Relaxed point defects in ZrTa2C3 (Immm)

Each is one defect in a periodic cell, named by the atoms that it adds and removes. Nearby atoms may have rearranged, and its site needn't be the most stable one. Unless it was free, the lattice is the bulk crystal's, which may come from another functional.

One interstitial H atom (C24HTa16Zr8), relaxed in r2SCAN with the lattice free:
49
Lattice="0 9.0902 0.0101 6.4255 13.6352 0.0152 0 4.5344 -9.6358" pbc="T T T"
H 4.824 23.365 -8.77
C 1.611 9.077 -7.972
Ta 1.594 11.35 -8.04
C 1.611 13.622 -7.967
Ta 1.628 15.895 -8.035
Ta 4.824 16.089 -7.986
C 4.824 18.187 -7.972
Ta 4.824 20.351 -8.036
C 4.824 22.65 -7.9
C 0.007 6.822 -6.482
C 3.215 11.367 -6.477
C 3.223 15.897 -6.472
C 6.424 24.987 -6.462
Ta 0.018 4.561 -6.411
Ta 0.03 9.061 -6.39
Ta 3.192 13.606 -6.385
Ta 3.204 18.196 -6.396
Zr 1.616 6.81 -4.819
C 1.615 9.084 -4.812
Zr 1.606 11.355 -4.814
C 1.607 13.629 -4.807
C 4.824 13.628 -4.82
Zr 4.824 15.9 -4.809
C 4.824 18.177 -4.798
Zr 4.824 20.449 -4.798
C 0.003 2.264 -3.162
Ta 0.008 4.541 -3.231
C 0.002 6.81 -3.154
Ta 0.003 9.078 -3.221
Ta 3.214 9.086 -3.226
Ta 3.219 13.623 -3.216
C 3.219 11.355 -3.149
C 3.218 15.899 -3.147
C 1.618 4.533 -1.671
C 1.604 9.078 -1.666
C 4.824 13.627 -1.669
Ta 1.612 6.807 -1.606
Ta 4.824 11.332 -1.574
Ta 1.609 11.352 -1.601
Ta 4.824 15.924 -1.591
C 4.824 18.17 -1.637
C 0.008 2.267 -0.008
Zr 0.067 4.513 -0.034
Zr 0.002 9.094 -0.015
Zr 3.154 9.058 -0.029
C 3.224 11.351 0.012
Zr 3.22 13.639 -0.01
C 3.213 15.902 0.007
C 6.423 20.441 0.022
